Relaxed surfaces of Mg2AlB4O (R-3m)

Miller indices refer to the conventional cell with roughly a = 3.0 Å, c = 54.9 Å. A slab's termination, or an adsorbate's site, needn't be the most stable one. Unless it was free, the lattice is the bulk crystal's, which may come from another functional.

A (0001) slab (4 Al, 16 B, 8 Mg and 4 O atoms), relaxed in r2SCAN:
32
Lattice="3.0185 0 0 0 5.2282 0 0 0 32.6525" pbc="T T F"
Mg 0 0.007 7.247
B 1.509 0.9 8.922
B 0 1.758 8.933
B 0 3.487 8.928
B 1.509 4.343 8.934
Al 0 0.004 10.488
Al 1.509 2.62 10.457
B 1.509 0.875 12.088
B 0 1.747 12.054
B 0 3.486 12.092
B 1.509 4.357 12.055
Mg 0 0 13.876
Mg 1.509 2.616 13.876
O 0 1.742 15.122
O 1.509 4.357 15.122
Mg 1.509 0.871 16.326
Mg 0 3.485 16.326
O 0 0.001 17.53
O 1.509 2.613 17.53
Mg 0 1.742 18.777
Mg 1.509 4.355 18.776
B 1.509 0.868 20.564
B 1.509 2.614 20.597
B 0 3.485 20.56
B 0 5.224 20.599
Al 0 1.739 22.164
Al 1.509 4.351 22.196
B 1.509 0.843 23.731
B 1.509 2.628 23.718
B 0 3.484 23.724
B 0 5.213 23.72
Mg 0 1.736 25.406

A (0001) slab (2 Al, 8 B, 4 Mg and 2 O atoms), relaxed in r2SCAN with the first 7 atoms held:
16
Lattice="3.0185 0 0 -1.5092 2.6141 0 0 0 30.8738" pbc="T T F"
B 1.509 0.871 12.103
B 0 1.743 12.063
Mg 0 0 13.878
O 0 1.743 15.123
Mg 1.509 0.871 16.326
O 0 0 17.53
Mg 0 1.743 18.775
Mg 0 0 7.113
B 1.509 0.871 8.929
B 0 1.743 8.97
Al 0 0 10.51
B 1.509 0.871 20.548
B 0 0 20.599
Al 0 1.743 22.194
B 0 0 23.667
B 1.509 0.871 23.707

A (1 0 -1 16) slab (10 Al, 40 B, 20 Mg and 10 O atoms), relaxed in r2SCAN:
80
Lattice="3.0185 0 0 0 23.0316 0 0 0 23.5943" pbc="T T F"
B 0 2.301 7.287
Al 0 4.642 7.448
B 1.509 6.265 7.391
B 0 10.875 7.361
Mg 1.509 0.259 7.543
Mg 1.509 8.821 7.518
Al 0 13.193 7.571
B 1.509 14.809 7.565
O 0 21.837 7.641
B 1.509 2.751 7.651
O 0 18.88 7.719
Mg 1.509 20.343 7.712
B 1.509 11.292 7.773
Mg 1.509 17.366 7.781
B 0 6.879 7.921
B 0 15.415 8.113
B 1.509 3.801 9.195
B 1.509 12.364 9.321
B 0 7.948 9.363
Mg 0 1.829 9.641
Al 1.509 6.178 9.64
B 0 16.456 9.566
O 1.509 0.363 9.708
Mg 0 10.369 9.72
Mg 0 21.909 9.737
B 0 4.314 9.815
Al 1.509 14.703 9.813
Mg 0 18.916 9.85
O 1.509 20.429 9.804
B 0 12.83 9.982
B 1.509 8.462 10.061
B 1.509 17.005 10.241
B 0 5.371 11.238
B 0 13.918 11.391
B 1.509 9.5 11.479
Mg 1.509 3.425 11.67
Al 0 7.692 11.704
B 1.509 18.008 11.667
Mg 1.509 0.439 11.797
O 0 1.922 11.75
Mg 1.509 11.955 11.797
O 0 21.987 11.844
B 1.509 5.902 11.928
Al 0 16.217 11.891
Mg 1.509 20.484 11.924
B 1.509 14.41 12.115
B 0 9.991 12.203
B 0 18.538 12.356
B 1.509 6.905 13.354
B 1.509 15.448 13.533
B 0 11.079 13.612
Mg 0 4.993 13.745
O 1.509 3.481 13.791
Al 1.509 9.207 13.782
B 0 19.595 13.779
O 1.509 0.515 13.886
Mg 0 2.001 13.857
Mg 0 13.541 13.874
B 0 7.454 14.028
Al 1.509 17.732 13.954
Mg 0 22.08 13.953
B 0 15.961 14.231
B 1.509 11.545 14.273
B 1.509 20.109 14.399
B 0 8.494 15.481
B 0 17.031 15.674
Mg 1.509 6.544 15.813
B 1.509 12.618 15.821
Mg 1.509 3.566 15.882
O 0 5.029 15.875
B 1.509 21.159 15.943
O 0 2.072 15.953
B 1.509 9.1 16.029
Al 0 10.716 16.023
Mg 1.509 0.619 16.052
Mg 1.509 15.088 16.076
Al 0 19.268 16.146
B 0 13.035 16.233
B 1.509 17.644 16.203
B 0 21.609 16.307

A (1 0 -1 10) slab (10 Al, 40 B, 20 Mg and 10 O atoms), relaxed in r2SCAN:
80
Lattice="3.0185 0 0 0 20.298 0 0 0 28.4529" pbc="T T F"
B 0 14.805 7.476
B 1.509 14.863 7.883
Al 0 16.968 7.994
B 1.509 18.467 8.362
B 0 18.93 9.039
Mg 1.509 0.565 9.081
O 0 2.031 9.312
Mg 0 13.445 9.433
B 1.509 15.618 9.545
Mg 1.509 3.461 9.593
O 0 4.92 9.816
Mg 1.509 6.369 9.981
B 0 8.369 10.149
B 0 15.955 10.291
Al 1.509 17.789 10.507
B 1.509 8.746 10.627
B 0 19.61 10.658
Al 0 10.555 10.861
B 1.509 12.285 10.973
Mg 0 1.64 11.415
B 1.509 19.983 11.425
O 1.509 3.111 11.659
B 0 12.675 11.761
Mg 1.509 14.681 11.805
Mg 0 4.572 11.887
B 0 16.72 11.897
O 1.509 6.019 12.16
Mg 0 7.453 12.384
B 1.509 9.453 12.352
B 1.509 17.062 12.71
Al 0 18.875 12.851
B 1.509 0.365 13.028
B 0 9.831 13.069
Al 1.509 11.663 13.224
B 0 13.449 13.352
B 0 0.766 13.776
Mg 1.509 2.737 13.75
O 0 4.21 13.972
Mg 1.509 5.66 14.226
B 1.509 13.806 14.161
Mg 0 15.809 14.226
B 1.509 17.812 14.292
O 0 7.111 14.481
Mg 1.509 8.583 14.703
B 0 10.555 14.677
B 0 18.169 15.101
Al 1.509 19.955 15.229
B 0 1.49 15.384
B 1.509 10.955 15.425
Al 0 12.743 15.602
B 1.509 14.556 15.743
B 1.509 1.868 16.101
Mg 0 3.867 16.069
O 1.509 5.302 16.293
Mg 0 6.749 16.566
B 0 14.899 16.556
Mg 1.509 16.937 16.648
B 0 18.943 16.692
O 1.509 8.21 16.794
Mg 0 9.68 17.037
B 1.509 11.635 17.028
B 1.509 19.334 17.48
Al 0 0.765 17.592
B 1.509 2.575 17.826
B 0 12.009 17.795
Al 1.509 13.829 17.946
B 0 15.663 18.162
B 0 2.951 18.304
Mg 1.509 4.952 18.472
O 0 6.401 18.637
Mg 1.509 7.859 18.86
B 1.509 16 18.908
Mg 0 18.174 19.02
O 0 9.289 19.141
Mg 1.509 10.756 19.372
B 0 12.688 19.414
B 1.509 13.152 20.091
Al 0 14.65 20.459
B 1.509 16.756 20.57
B 0 16.813 20.977

A (01-18) slab (10 Al, 40 B, 20 Mg and 10 O atoms), relaxed in r2SCAN:
80
Lattice="3.0185 0 0 0 19.6131 0 0 0 29.0919" pbc="T T F"
Mg 0 6.046 7.326
B 1.509 4.122 7.57
B 0 3.795 8.136
Al 1.509 1.987 8.391
O 1.509 6.962 8.511
B 0 0.466 8.821
B 1.509 0.033 9.513
Mg 0 17.754 9.612
Mg 1.509 5.262 9.73
Mg 0 7.791 9.686
B 0 3.19 9.861
B 1.509 15.76 9.97
B 0 15.48 10.461
B 1.509 2.987 10.665
Al 1.509 13.624 10.76
O 0 6.065 10.917
O 1.509 8.613 10.866
Al 0 1.192 10.983
B 0 12.105 11.162
B 1.509 19.078 11.203
Mg 0 9.676 11.814
B 1.509 11.671 11.851
B 0 18.756 12.008
Mg 0 4.378 12.147
Mg 1.509 6.987 12.124
B 0 14.895 12.241
Mg 1.509 16.879 12.154
B 1.509 2.365 12.312
B 1.509 14.607 12.995
B 0 2.118 13.15
O 1.509 5.226 13.339
O 0 7.783 13.327
Al 0 12.745 13.298
Al 1.509 0.349 13.415
B 1.509 10.952 13.482
B 0 18.172 13.647
B 0 10.665 14.297
Mg 0 6.09 14.546
Mg 1.509 8.675 14.458
Mg 0 15.897 14.546
B 1.509 17.867 14.47
Mg 1.509 3.505 14.634
B 1.509 13.926 14.622
B 0 1.515 14.795
B 0 13.621 15.445
B 1.509 1.228 15.61
Al 1.509 11.832 15.676
O 0 4.397 15.765
O 1.509 6.954 15.752
Al 0 19.048 15.794
B 0 10.062 15.942
B 1.509 17.187 16.097
B 1.509 9.815 16.78
Mg 0 7.802 16.945
Mg 1.509 14.914 16.938
B 0 16.899 16.85
Mg 1.509 5.193 16.968
B 0 13.037 17.084
B 1.509 0.509 17.241
Mg 0 2.504 17.278
B 0 0.075 17.93
B 1.509 12.715 17.889
Al 0 10.988 18.108
O 1.509 3.567 18.226
O 0 6.115 18.175
Al 1.509 18.169 18.332
B 1.509 9.193 18.427
B 0 16.314 18.631
B 1.509 16.033 19.122
B 0 8.991 19.231
Mg 0 4.389 19.405
Mg 1.509 6.918 19.362
Mg 0 14.039 19.48
B 1.509 12.147 19.579
B 0 11.715 20.27
O 1.509 5.218 20.58
Al 1.509 10.193 20.701
B 0 8.385 20.956
B 1.509 8.058 21.522
Mg 0 6.135 21.766
